Relaxed structures from a DFT study of a Si dangling bond (backed by two N and one O) near the interface of Si4O5N2 on Si(001)

They can include metastable forms and reference structures, such as a clean host or a free molecule. Learned potentials proposed many of the starting structures, and made any amorphous part.

A periodic cell (H11N44O108Si308, net moment 1 μB), relaxed in HSE06:
471
Lattice="11.5491 11.5491 0 -11.5491 11.5491 0 -0.5436 -0.5228 28.8671" pbc="T T T"
O -0.637 7.28 0.161
O -0.64 18.828 0.155
O -8.249 11.317 0.348
O 3.3 11.318 0.347
O -11.16 11.352 0.329
O 0.39 11.352 0.331
Si -1.251 11.417 0.524
Si 10.297 11.416 0.522
Si -2.25 3.828 0.575
O 5.152 6.029 0.615
Si -6.608 11.247 0.635
Si 4.942 11.246 0.632
Si -2.25 15.379 0.574
O 5.15 17.578 0.617
Si 2.195 3.564 0.665
Si -6.976 7.538 0.679
Si 4.575 7.538 0.676
Si 2.195 15.113 0.665
Si -6.369 14.839 0.832
Si 5.18 14.838 0.832
Si -2.076 7.444 1.001
Si 2.276 7.584 1.042
Si -2.08 18.993 0.994
Si 2.274 19.132 1.043
Si -9.707 11.35 1.14
Si 1.844 11.351 1.14
Si -1.985 13.336 1.831
Si 9.564 13.335 1.831
O -5.994 8.074 1.862
O 5.556 8.074 1.859
Si 1.796 5.522 2.045
Si -1.994 9.572 1.974
Si 9.555 9.571 1.972
Si 1.796 17.071 2.046
Si -6.067 13.009 2.139
Si 5.482 13.007 2.138
Si -6.082 16.785 2.054
Si 5.466 16.784 2.055
Si -2.169 5.512 2.228
Si -9.707 13.378 2.244
Si 1.842 13.379 2.244
Si -2.17 17.064 2.226
Si -6.016 9.664 2.303
Si 5.533 9.664 2.301
Si 1.817 9.422 2.397
Si 1.815 20.971 2.397
Si -3.968 13.269 3.27
Si 7.58 13.268 3.27
Si -0.191 1.859 3.424
Si -4.155 5.599 3.425
Si -0.149 5.556 3.438
Si -3.932 9.649 3.399
Si 7.617 9.649 3.398
Si -0.191 13.408 3.424
Si -4.155 17.148 3.425
Si -0.15 17.106 3.437
Si 3.649 5.56 3.523
Si -0.211 9.452 3.528
Si 3.648 17.108 3.524
Si -0.212 21 3.528
Si -7.849 13.272 3.641
Si 3.701 13.272 3.641
Si -7.861 9.566 3.753
Si 3.689 9.566 3.752
Si -4.05 7.606 4.712
Si 7.499 7.606 4.711
Si -4.051 15.195 4.743
Si 7.498 15.195 4.743
Si -0.194 7.495 4.822
Si -0.185 11.447 4.792
Si 11.363 11.447 4.792
Si -3.967 11.482 4.825
Si 7.582 11.482 4.824
Si -0.195 19.044 4.822
Si -0.171 3.702 4.87
Si 3.698 7.513 4.885
Si -7.849 15.233 4.926
Si 3.7 15.232 4.927
Si -0.172 15.252 4.87
Si 3.698 19.062 4.886
Si -7.907 11.449 5.062
Si 3.642 11.448 5.062
Si -2.143 7.53 6.143
Si -2.143 19.079 6.143
Si -2.135 3.698 6.17
Si 1.747 3.682 6.244
Si 1.735 7.533 6.194
Si -5.907 7.555 6.191
Si 5.642 7.555 6.191
Si -5.89 11.426 6.227
Si -2.072 11.443 6.197
Si 5.659 11.425 6.227
Si 9.477 11.443 6.197
Si -5.904 15.22 6.223
Si -2.136 15.247 6.17
Si 1.746 15.231 6.244
Si 5.646 15.22 6.223
Si 1.735 19.082 6.194
Si -9.882 11.435 6.26
Si 1.667 11.435 6.261
Si -2.129 5.628 7.545
Si -2.104 9.478 7.513
Si 1.71 9.475 7.54
Si 9.445 9.478 7.513
Si -2.13 17.177 7.546
Si 1.709 21.024 7.54
Si 1.723 1.78 7.619
Si -5.9 5.626 7.557
Si 1.746 5.628 7.583
Si -5.93 9.482 7.556
Si 5.619 9.481 7.556
Si -5.922 13.316 7.599
Si -2.095 13.341 7.577
Si 1.723 13.33 7.619
Si 5.627 13.314 7.599
Si 9.454 13.34 7.576
Si -5.9 17.175 7.557
Si 1.746 17.177 7.584
Si -0.194 5.633 8.927
Si 3.7 5.634 8.918
Si -7.899 9.497 8.871
Si -4.009 9.491 8.912
Si -0.191 9.487 8.905
Si 3.65 9.497 8.872
Si 7.54 9.49 8.912
Si -7.869 13.303 8.923
Si -4.013 13.309 8.947
Si 3.68 13.302 8.923
Si 7.537 13.307 8.947
Si -0.195 17.182 8.928
Si 3.699 17.183 8.918
Si -0.191 21.036 8.905
Si -0.186 1.78 8.962
Si -4.014 5.631 8.951
Si -0.186 13.33 8.963
Si -4.015 17.18 8.952
Si -0.175 -0.161 10.314
Si -4.025 3.683 10.275
Si -0.172 3.698 10.294
Si -7.888 7.599 10.253
Si -4.016 7.584 10.28
Si -0.173 7.589 10.272
Si 3.661 7.599 10.254
Si 7.533 7.584 10.282
Si -7.888 11.382 10.285
Si -4.023 11.39 10.322
Si -0.174 11.389 10.313
Si 3.661 11.381 10.286
Si 7.526 11.389 10.323
Si -7.862 15.228 10.261
Si -4.025 15.233 10.277
Si -0.175 15.249 10.296
Si 3.686 15.227 10.26
Si -0.174 19.139 10.273
Si -2.109 3.647 11.613
Si 1.774 3.663 11.633
Si -2.085 7.611 11.626
Si -5.965 7.664 11.606
Si 5.584 7.664 11.608
Si -5.948 15.237 11.627
Si -2.112 15.199 11.618
Si 1.773 15.211 11.633
Si 5.601 15.235 11.625
Si -2.086 19.16 11.628
Si 1.748 7.563 11.652
Si -9.784 11.381 11.685
Si -5.982 11.391 11.662
Si -2.092 11.397 11.683
Si 1.764 11.38 11.686
Si 5.567 11.39 11.663
Si 9.456 11.395 11.685
Si 1.748 19.112 11.65
Si -2.064 5.617 12.835
Si -6.009 5.697 12.837
Si 5.54 5.699 12.841
Si -2.068 17.17 12.842
Si 1.759 5.592 12.959
Si -5.982 13.312 13.014
Si 5.567 13.311 13.014
Si 1.759 17.141 12.956
Si -2.103 1.765 13.051
Si 1.751 1.76 13.054
Si -9.745 9.465 13.076
Si -5.931 9.526 13.109
Si -2.1 9.497 13.074
Si 1.804 9.463 13.078
Si 5.618 9.525 13.112
Si 9.447 9.495 13.078
Si -2.104 13.315 13.053
Si 1.748 13.308 13.054
Si -4.031 5.778 14.027
Si -4.036 17.333 14.039
Si -0.21 5.443 14.242
Si -0.209 16.992 14.242
Si 3.699 5.676 14.302
Si 3.699 17.225 14.298
Si -0.18 1.716 14.432
Si -0.151 9.422 14.396
Si -4.067 13.281 14.378
Si -0.181 13.262 14.435
Si 7.484 13.278 14.376
Si -7.873 13.366 14.431
Si 3.675 13.365 14.429
Si -0.149 20.973 14.395
Si -7.835 9.46 14.522
Si 3.714 9.46 14.524
Si -3.992 9.628 14.512
Si 7.555 9.625 14.519
Si -4.219 3.866 15.274
Si -4.222 15.417 15.279
Si -0.123 7.365 15.525
Si -0.119 18.915 15.522
Si -4.016 7.544 15.576
Si 7.525 7.546 15.598
Si 3.609 3.814 15.739
Si 3.607 15.362 15.735
Si -0.266 3.62 15.825
Si -11.73 11.322 15.798
Si -0.185 11.318 15.803
Si -7.815 11.453 15.809
Si 3.733 11.454 15.809
Si -0.265 15.169 15.825
Si -7.806 7.47 15.862
Si 3.741 7.47 15.867
Si -3.93 11.541 16.053
Si 7.62 11.541 16.054
Si -2.485 3.863 16.741
Si -2.483 15.413 16.74
Si -2.063 7.078 16.767
Si -5.929 15.998 16.793
Si 5.62 15.996 16.782
Si -2.058 18.629 16.766
Si -5.761 6.796 16.938
Si 1.692 6.876 16.917
Si 1.695 18.426 16.916
Si 5.776 6.798 16.966
Si -9.801 11.743 17.013
Si 1.746 11.741 17.014
H -9.82 13.243 17.006
H 1.725 13.24 17.007
Si 1.7 4.373 17.055
Si 1.701 15.922 17.055
Si -5.974 11.514 17.308
Si 5.573 11.516 17.307
N -2.258 5.428 17.412
N -2.253 16.978 17.409
Si -1.871 11.512 17.469
Si 9.685 11.518 17.465
O -3.257 2.757 17.759
O -3.253 14.307 17.759
O 1.388 7.834 18.223
O -6.19 10.12 18.206
O 5.354 10.12 18.2
O 1.395 19.384 18.223
O -5.511 15.496 18.334
O 6.035 15.499 18.326
N -1.791 7.636 18.403
O -2.083 10.232 18.443
O 9.494 10.232 18.435
N -5.905 12.898 18.422
N 5.642 12.898 18.423
N -1.775 19.185 18.4
O -1.308 1.118 18.53
O 1.978 3.714 18.541
O -5.251 6.976 18.492
O 6.26 6.977 18.539
O -1.308 12.66 18.531
O 1.98 15.262 18.54
Si -4.649 14.146 18.594
Si 6.895 14.148 18.593
Si -1.854 6.014 18.946
Si -1.841 17.563 18.941
Si -2.165 8.941 19.411
Si -9.702 11.503 19.35
Si 1.845 11.501 19.351
Si -2.146 20.492 19.404
O -0.424 5.457 19.463
Si -7.121 9.949 19.549
Si 4.427 9.946 19.545
O -0.412 17.005 19.458
O -8.126 8.674 19.562
O 3.418 8.674 19.56
N -7.989 11.454 19.606
N 3.559 11.451 19.607
Si 1.813 8.374 19.679
Si 1.818 19.924 19.679
Si -7.011 12.877 19.786
Si 4.536 12.874 19.788
N 1.046 1.492 19.94
Si -4.409 7.07 19.878
N 1.045 13.04 19.939
Si -4.403 18.626 19.903
Si -0.678 1.317 20.032
Si 1.92 3.045 20.02
N -3.749 8.672 20.012
N 7.812 8.689 19.994
N -10.352 9.993 20.04
N 1.192 9.991 20.04
Si -0.679 12.865 20.032
Si 1.92 14.593 20.02
N -3.065 5.934 20.126
O -4.141 13.857 20.093
O 7.399 13.866 20.094
N -3.049 17.483 20.123
N -8.071 14.075 20.566
N 3.477 14.073 20.567
O 1.357 7.108 20.673
O -1.17 9.029 20.741
O 1.362 18.657 20.674
O -1.159 20.575 20.74
Si 0.442 5.712 20.815
O -6.137 9.714 20.808
O 5.415 9.711 20.799
O -3.994 11.246 20.825
O 7.554 11.253 20.819
Si 0.447 17.261 20.814
O -1.401 2.482 20.904
H -5.411 6.845 20.923
O -0.931 11.537 20.904
O 10.62 11.535 20.901
O -1.399 14.031 20.903
O 1.321 4.303 20.961
O 1.324 15.851 20.962
Si -4.536 9.744 21.072
Si 7.017 9.747 21.062
Si -0.093 10.188 21.171
Si -4.504 12.737 21.228
Si 7.042 12.741 21.227
Si -0.087 21.739 21.17
N -6.183 12.719 21.333
N 5.363 12.716 21.334
Si -2.535 5.653 21.731
Si -2.533 17.197 21.73
N -0.8 5.886 22.03
N -0.799 17.436 22.028
H -8.645 12.068 22.081
H 2.901 12.067 22.081
Si -7.671 13.162 22.067
Si 3.875 13.16 22.068
O -2.907 4.158 22.214
O -2.905 15.703 22.212
Si -2.297 2.669 22.265
Si -2.295 14.215 22.265
O 7.982 13.217 22.45
O -3.564 13.214 22.45
O -3.49 18.225 22.542
O -3.466 6.688 22.561
O -4.245 9.26 22.602
O 7.308 9.259 22.591
O -10.997 10.364 22.661
O 0.547 10.361 22.662
Si -4.334 7.811 23.32
Si 7.203 7.808 23.302
O -5.92 7.428 23.375
O 5.616 7.434 23.358
O -1.394 2.436 23.575
O -7.595 13.589 23.64
O 3.95 13.589 23.64
O -1.391 13.984 23.574
H 1.257 4.748 23.726
Si -0.598 6.17 23.722
H 1.244 16.283 23.73
Si -0.596 17.719 23.719
O -0.759 7.75 24.086
O -0.756 19.299 24.085
Si -10.541 10.886 24.155
Si 1.005 10.884 24.155
H -4.477 4.376 24.349
N 0.846 5.461 24.312
O -8.323 8.084 24.348
O 3.219 8.082 24.346
H -4.48 15.924 24.342
N 0.845 17.008 24.31
O -9.042 11.494 24.364
O 2.505 11.493 24.364
O -1.921 17.096 24.437
O -1.915 5.544 24.451
O 0.041 0.541 24.612
O 0.04 12.088 24.613
Si -6.843 7.51 24.7
Si 4.701 7.51 24.691
Si -1.067 1.656 24.947
N -3.731 7.75 24.923
Si -7.966 12.591 24.912
Si 3.58 12.59 24.911
Si -1.067 13.205 24.947
N -3.739 19.297 24.906
N 0.878 9.482 25.125
N 0.88 21.032 25.123
N -4.441 4.953 25.177
N -4.442 16.499 25.17
Si -3.172 6.093 25.316
Si -3.176 17.643 25.306
O -6.941 6.027 25.384
O 4.608 6.027 25.375
Si -0.643 8.754 25.359
O -6.644 11.811 25.425
O 4.903 11.81 25.423
Si -0.641 20.304 25.357
Si -9.356 8.492 25.549
O -1.766 9.904 25.469
O 9.782 9.902 25.467
Si 2.19 8.492 25.55
O -2.338 12.459 25.618
O 9.212 12.458 25.618
N -6.18 8.618 25.837
N 5.366 8.618 25.828
O -0.54 2.763 25.988
Si 1.339 5.541 25.964
Si -4.499 8.832 26.044
Si 7.048 8.831 26.031
N -4.284 10.553 26.043
N 7.264 10.553 26.036
O -0.54 14.312 25.987
Si 1.339 17.09 25.962
O -8.507 13.508 26.128
O 3.042 13.508 26.129
Si -5.812 5.145 26.178
O 1.802 7.067 26.218
Si -5.813 16.694 26.171
O 1.802 18.616 26.214
Si -2.654 11.012 26.269
Si 8.894 11.01 26.267
O 2.47 4.466 26.39
O 2.469 16.014 26.39
O -0.653 7.907 26.729
O -8.599 9.361 26.668
O 2.95 9.361 26.667
Si -5.633 11.464 26.663
Si 5.916 11.463 26.659
O -0.651 19.457 26.727
N -6.454 15.228 26.804
N 5.096 15.227 26.805
N -2.678 6.166 26.938
N -2.678 17.718 26.927
N -0.006 5.244 27.005
Si -8.148 14.841 27.015
Si 3.401 14.841 27.015
N -0.006 16.793 27.002
Si -7.105 9.096 27.189
Si 4.446 9.094 27.184
O -5.088 12.846 27.31
O 6.461 12.844 27.308
Si -0.405 3.606 27.352
O -5.248 6.028 27.429
Si -1.09 6.506 27.425
Si -0.405 15.155 27.352
O -5.248 17.578 27.421
Si -1.091 18.055 27.42
O 7.45 8.379 27.543
O -4.099 8.379 27.556
Si -3.917 6.797 27.946
N -6.464 10.536 27.891
N 5.086 10.534 27.888
O -2.331 11.014 27.861
O 9.216 11.011 27.859
Si -5.484 14.301 27.938
Si 6.066 14.298 27.939
Si -3.918 18.347 27.936
O 0.706 2.841 28.227
O -7.179 7.895 28.25
O 4.373 7.893 28.245
O 0.705 14.391 28.227
O -1.68 3.582 28.309
O -1.681 15.132 28.308
O -4.13 3.42 28.508
O -4.13 14.972 28.507
H 1.214 7.291 28.551
H 1.213 18.838 28.552
N -8.367 14.544 28.73
N 3.181 14.544 28.731

A periodic cell (H11N44O108Si308, charge -1), relaxed in HSE06:
471
Lattice="11.5491 11.5491 0 -11.5491 11.5491 0 -0.5436 -0.5228 28.8671" pbc="T T T"
O -0.641 18.83 0.146
O -0.637 7.275 0.16
O -11.16 11.352 0.331
O 0.389 11.351 0.334
O -8.249 11.316 0.35
O 3.299 11.319 0.352
Si -1.253 11.415 0.526
Si 10.296 11.413 0.517
Si -2.249 3.826 0.574
O 5.144 6.028 0.618
Si -6.608 11.246 0.634
Si 4.942 11.245 0.63
Si -2.248 15.379 0.572
O 5.146 17.577 0.616
Si 2.197 3.563 0.664
Si -6.979 7.537 0.678
Si 4.574 7.539 0.678
Si 2.194 15.113 0.664
Si -6.367 14.838 0.829
Si 5.181 14.835 0.833
Si -2.076 7.441 0.999
Si 2.275 7.584 1.043
Si -2.081 18.995 0.981
Si 2.271 19.132 1.044
Si -9.707 11.35 1.141
Si 1.843 11.351 1.143
Si -1.984 13.337 1.831
Si 9.564 13.332 1.829
O -5.996 8.073 1.86
O 5.55 8.071 1.867
Si 1.798 5.522 2.045
Si -1.994 9.569 1.975
Si 9.556 9.569 1.968
Si 1.795 17.07 2.046
Si -6.067 13.009 2.137
Si 5.483 13.005 2.14
Si -6.084 16.783 2.054
Si 5.465 16.783 2.053
Si -2.168 5.511 2.228
Si -9.706 13.378 2.245
Si 1.841 13.379 2.245
Si -2.171 17.068 2.22
Si -6.016 9.663 2.302
Si 5.533 9.664 2.301
Si 1.816 9.422 2.399
Si 1.815 20.971 2.398
Si -3.968 13.268 3.269
Si 7.581 13.267 3.27
Si -0.191 1.858 3.423
Si -4.156 5.598 3.424
Si -0.148 5.555 3.437
Si -3.932 9.647 3.399
Si 7.619 9.648 3.395
Si -0.192 13.408 3.425
Si -4.155 17.149 3.422
Si -0.153 17.106 3.434
Si 3.649 5.559 3.524
Si -0.211 9.451 3.53
Si 3.648 17.108 3.523
Si -0.214 21.001 3.527
Si -7.848 13.271 3.641
Si 3.7 13.272 3.641
Si -7.861 9.565 3.753
Si 3.689 9.566 3.753
Si -4.05 7.604 4.711
Si 7.499 7.606 4.71
Si -4.051 15.196 4.741
Si 7.497 15.194 4.742
Si -0.194 7.493 4.823
Si -0.186 11.447 4.793
Si 11.363 11.446 4.791
Si -3.967 11.482 4.824
Si 7.583 11.48 4.823
Si -0.195 19.043 4.821
Si -0.172 3.701 4.869
Si 3.698 7.513 4.886
Si -7.849 15.232 4.927
Si 3.7 15.232 4.927
Si -0.173 15.253 4.869
Si 3.697 19.062 4.886
Si -7.907 11.448 5.062
Si 3.642 11.448 5.063
Si -2.143 7.529 6.143
Si -2.144 19.079 6.142
Si -2.136 3.697 6.169
Si 1.746 3.681 6.244
Si 1.735 7.532 6.195
Si -5.908 7.554 6.191
Si 5.642 7.555 6.19
Si -5.89 11.425 6.227
Si -2.073 11.443 6.197
Si 5.659 11.425 6.227
Si 9.476 11.442 6.197
Si -5.903 15.22 6.223
Si -2.136 15.247 6.17
Si 1.745 15.232 6.243
Si 5.645 15.219 6.223
Si 1.734 19.081 6.194
Si -9.882 11.434 6.26
Si 1.667 11.434 6.261
Si -2.13 5.627 7.545
Si -2.105 9.478 7.513
Si 1.71 9.475 7.541
Si 9.445 9.478 7.513
Si -2.13 17.177 7.545
Si 1.709 21.023 7.54
Si 1.723 1.779 7.619
Si -5.901 5.626 7.557
Si 1.746 5.627 7.584
Si -5.93 9.481 7.556
Si 5.619 9.481 7.557
Si -5.922 13.315 7.599
Si -2.096 13.341 7.576
Si 1.722 13.329 7.618
Si 5.627 13.314 7.599
Si 9.454 13.34 7.576
Si -5.9 17.176 7.557
Si 1.745 17.177 7.584
Si -0.194 5.633 8.928
Si 3.7 5.634 8.919
Si -7.899 9.497 8.872
Si -4.009 9.491 8.912
Si -0.192 9.488 8.905
Si 3.65 9.497 8.873
Si 7.54 9.49 8.913
Si -7.869 13.303 8.924
Si -4.013 13.309 8.948
Si 3.68 13.301 8.923
Si 7.537 13.307 8.947
Si -0.195 17.183 8.928
Si 3.699 17.182 8.919
Si -0.191 21.036 8.905
Si -0.186 1.779 8.962
Si -4.015 5.631 8.951
Si -0.187 13.33 8.962
Si -4.015 17.181 8.953
Si -0.175 -0.16 10.314
Si -4.025 3.683 10.275
Si -0.173 3.697 10.294
Si -7.889 7.598 10.254
Si -4.017 7.584 10.28
Si -0.174 7.59 10.272
Si 3.662 7.599 10.255
Si 7.533 7.584 10.283
Si -7.888 11.382 10.286
Si -4.024 11.39 10.323
Si -0.175 11.39 10.313
Si 3.661 11.382 10.287
Si 7.526 11.389 10.324
Si -7.861 15.228 10.261
Si -4.026 15.233 10.277
Si -0.175 15.248 10.295
Si 3.686 15.226 10.26
Si -0.175 19.139 10.274
Si -2.11 3.647 11.614
Si 1.774 3.664 11.632
Si -2.086 7.611 11.626
Si -5.966 7.664 11.606
Si 5.584 7.664 11.61
Si -5.949 15.238 11.628
Si -2.111 15.199 11.616
Si 1.772 15.212 11.632
Si 5.601 15.233 11.625
Si -2.086 19.16 11.63
Si 1.747 7.564 11.651
Si -9.785 11.38 11.686
Si -5.982 11.393 11.664
Si -2.093 11.398 11.684
Si 1.763 11.381 11.686
Si 5.567 11.389 11.665
Si 9.458 11.395 11.685
Si 1.747 19.112 11.652
Si -2.063 5.618 12.836
Si -6.009 5.696 12.836
Si 5.542 5.698 12.845
Si -2.068 17.168 12.841
Si 1.761 5.592 12.958
Si -5.982 13.313 13.017
Si 5.568 13.31 13.015
Si 1.757 17.14 12.958
Si -2.103 1.765 13.053
Si 1.751 1.761 13.053
Si -9.748 9.463 13.079
Si -5.933 9.526 13.11
Si -2.101 9.497 13.074
Si 1.804 9.465 13.077
Si 5.619 9.525 13.114
Si 9.448 9.497 13.079
Si -2.105 13.317 13.054
Si 1.746 13.31 13.055
Si -4.031 5.776 14.027
Si -4.032 17.338 14.04
Si -0.209 5.445 14.242
Si -0.211 16.994 14.242
Si 3.697 5.681 14.301
Si 3.699 17.224 14.296
Si -0.178 1.717 14.431
Si -0.152 9.422 14.394
Si -4.067 13.288 14.38
Si -0.184 13.268 14.437
Si 7.485 13.274 14.38
Si -7.874 13.369 14.433
Si 3.674 13.366 14.428
Si -0.152 20.969 14.4
Si -7.836 9.46 14.523
Si 3.712 9.457 14.524
Si -3.993 9.629 14.512
Si 7.558 9.621 14.52
Si -4.219 3.864 15.274
Si -4.223 15.424 15.283
Si -0.12 7.366 15.526
Si -0.134 18.911 15.53
Si -4.017 7.544 15.575
Si 7.525 7.544 15.599
Si 3.615 3.818 15.737
Si 3.605 15.363 15.734
Si -0.263 3.621 15.825
Si -11.732 11.325 15.797
Si -0.186 11.319 15.799
Si -7.817 11.454 15.81
Si 3.732 11.455 15.805
Si -0.275 15.175 15.829
Si -7.81 7.467 15.861
Si 3.754 7.469 15.868
Si -3.933 11.544 16.052
Si 7.622 11.537 16.059
Si -2.483 3.863 16.74
Si -2.063 7.079 16.765
Si -2.493 15.426 16.756
Si -5.928 16.017 16.794
Si 5.621 15.993 16.785
Si -2.069 18.626 16.791
Si -5.763 6.795 16.936
Si 1.701 6.883 16.914
Si 1.687 18.427 16.914
Si 5.788 6.819 16.994
Si -9.804 11.743 17.016
Si 1.745 11.739 17.011
H -9.818 13.243 17.003
H 1.72 13.238 16.998
Si 1.706 4.377 17.052
Si 1.696 15.925 17.052
Si -5.978 11.515 17.311
Si 5.571 11.519 17.307
N -2.257 5.429 17.41
N -2.268 16.98 17.428
Si -1.873 11.513 17.467
Si 9.691 11.511 17.473
O -3.256 2.761 17.757
O -3.261 14.3 17.756
O 1.393 7.835 18.223
O -6.195 10.118 18.204
O 5.338 10.127 18.189
O 1.404 19.393 18.214
O -5.524 15.489 18.326
O 6.041 15.5 18.327
N -1.792 7.638 18.401
O -2.086 10.231 18.439
O 9.525 10.229 18.431
N -5.907 12.894 18.425
N 5.641 12.903 18.419
N -1.759 19.19 18.398
O -1.306 1.126 18.527
O 1.977 3.715 18.538
O -5.25 6.977 18.49
O 6.256 7.011 18.525
O -1.31 12.659 18.528
O 1.984 15.253 18.528
Si 6.898 14.146 18.597
Si -4.655 14.15 18.596
Si -1.852 6.016 18.943
Si -1.882 17.581 18.978
Si 1.845 11.506 19.349
Si -2.165 8.943 19.41
Si -9.707 11.502 19.355
O -0.416 17.019 19.445
Si -2.192 20.48 19.404
O -0.424 5.459 19.462
Si -7.126 9.948 19.549
O -8.13 8.674 19.565
O 3.419 8.687 19.562
Si 4.433 9.957 19.551
N -7.992 11.452 19.607
N 3.554 11.463 19.599
Si 1.822 8.379 19.678
Si 1.81 19.924 19.678
Si -7.013 12.875 19.788
Si 4.534 12.881 19.787
N 1.044 1.494 19.939
Si -4.408 7.071 19.875
N 1.042 13.042 19.933
Si -0.681 1.317 20.032
Si 1.92 3.045 20.018
N -3.749 8.673 20.011
N 7.786 8.7 19.962
N -10.356 9.994 20.04
N 1.191 9.995 20.038
Si -0.68 12.866 20.03
Si 1.917 14.596 20.014
N -3.063 5.937 20.124
Si 6.914 7.062 20.099
O -4.147 13.857 20.093
O 7.407 13.857 20.094
N -3.055 17.496 20.159
N -8.072 14.073 20.566
N 3.473 14.081 20.564
O 1.356 7.113 20.672
O -1.171 9.03 20.741
O 1.363 18.657 20.669
O -1.17 20.57 20.734
Si 0.446 5.716 20.811
O -6.139 9.711 20.806
O 5.406 9.787 20.813
O -3.997 11.246 20.821
O 7.561 11.252 20.849
Si 0.436 17.261 20.802
O -1.401 2.484 20.905
H -5.41 6.845 20.92
O -0.931 11.536 20.9
O 10.621 11.539 20.903
O -1.402 14.026 20.901
O 1.328 15.854 20.947
O 1.321 4.306 20.958
Si 7.02 9.725 21.049
Si -4.539 9.744 21.07
Si -0.091 10.19 21.169
Si -4.505 12.739 21.229
Si 7.043 12.733 21.233
Si -0.105 21.728 21.161
N -6.185 12.715 21.335
N 5.362 12.739 21.332
Si -2.532 5.656 21.729
Si -2.526 17.186 21.722
N -0.797 5.89 22.029
N -0.78 17.41 22.038
H -8.648 12.07 22.082
H 2.897 12.077 22.08
Si -7.672 13.163 22.067
Si 3.874 13.169 22.064
O -2.902 4.164 22.215
O -2.888 15.692 22.246
Si -2.3 2.67 22.265
Si -2.291 14.209 22.269
O -3.561 13.203 22.45
O 7.973 13.234 22.458
O -3.464 6.689 22.56
O 7.304 9.246 22.59
O -4.248 9.259 22.601
O -11.005 10.357 22.655
O 0.543 10.361 22.665
O -3.393 18.179 22.665
Si -4.335 7.81 23.318
Si 7.193 7.775 23.257
O -5.921 7.426 23.375
O 5.609 7.401 23.375
O -1.394 2.437 23.575
O -7.598 13.585 23.642
O 3.946 13.593 23.64
O -1.377 13.949 23.568
H 1.299 4.793 23.707
Si -0.597 6.169 23.72
H 1.371 16.409 23.695
Si -0.587 17.707 23.72
O -0.765 7.748 24.086
Si -10.546 10.877 24.144
O -0.758 19.295 24.07
Si 1.009 10.877 24.158
N 0.844 5.46 24.315
H -4.499 15.96 24.318
N 0.865 17.017 24.322
H -4.473 4.369 24.351
O -8.326 8.076 24.353
O 3.215 8.07 24.356
O -9.046 11.488 24.362
O 2.508 11.489 24.365
O -1.912 5.542 24.454
O -1.865 17.076 24.507
O 0.041 0.535 24.608
O 0.045 12.072 24.64
Si -6.845 7.505 24.701
Si 4.702 7.501 24.697
Si -1.067 1.65 24.942
N -3.733 7.747 24.923
Si -7.97 12.584 24.909
Si 3.579 12.592 24.908
N -3.755 19.297 24.895
Si -1.063 13.195 24.951
N 0.88 9.473 25.127
N 0.878 21.025 25.119
N -4.439 4.948 25.177
N -4.436 16.499 25.17
Si -3.172 6.091 25.314
Si -3.17 17.655 25.284
Si -0.646 20.295 25.34
O -6.939 6.021 25.382
O 4.601 6.024 25.399
Si -0.642 8.75 25.359
O -6.647 11.804 25.424
O 4.903 11.818 25.427
O -1.768 9.897 25.474
O 9.784 9.901 25.464
Si -9.36 8.491 25.554
Si 2.191 8.483 25.558
O -2.337 12.454 25.626
O 9.213 12.455 25.618
N -6.181 8.613 25.838
N 5.358 8.622 25.828
O -0.538 2.753 25.988
Si 1.339 5.537 25.966
Si -4.501 8.828 26.044
Si 7.044 8.827 26.012
N -4.285 10.549 26.044
N 7.263 10.553 26.034
O -0.541 14.305 25.992
Si 1.346 17.095 25.971
O -8.505 13.501 26.13
O 3.039 13.509 26.128
Si -5.81 5.14 26.177
O 1.801 7.06 26.233
Si -5.804 16.694 26.172
O 1.82 18.618 26.242
Si -2.655 11.007 26.271
Si 8.893 11.004 26.26
O 2.466 4.457 26.391
O 2.477 16.02 26.406
O -0.654 7.902 26.729
O -8.598 9.371 26.663
O 2.944 9.355 26.679
Si -5.634 11.461 26.66
Si 5.918 11.462 26.657
O -0.648 19.451 26.715
N -6.45 15.224 26.802
N 5.098 15.223 26.807
N -2.68 6.162 26.938
N -2.688 17.725 26.921
N -0.008 5.238 27.003
Si -8.144 14.837 27.011
Si 3.402 14.838 27.016
N -0.004 16.794 27.004
Si -7.108 9.096 27.187
Si 4.446 9.094 27.184
Si -0.406 3.599 27.349
O -5.088 12.841 27.31
O 6.465 12.841 27.312
Si -0.404 15.157 27.348
O -5.249 6.025 27.429
Si -1.09 6.5 27.423
O -5.251 17.566 27.436
Si -1.1 18.054 27.407
O 7.436 8.383 27.535
O -4.101 8.375 27.557
Si -3.918 6.793 27.945
N -6.463 10.534 27.892
N 5.083 10.538 27.889
O -2.335 11.006 27.866
O 9.216 11.008 27.856
Si -5.482 14.298 27.934
Si 6.067 14.294 27.94
Si -3.922 18.354 27.926
O 0.702 2.837 28.232
O -7.186 7.896 28.25
O 0.705 14.392 28.228
O -1.682 3.576 28.306
O 4.377 7.899 28.254
O -1.678 15.134 28.309
O -4.132 3.42 28.512
O -4.129 14.963 28.508
H 1.209 7.291 28.554
H 1.208 18.84 28.554
N -8.367 14.542 28.729
N 3.182 14.538 28.733
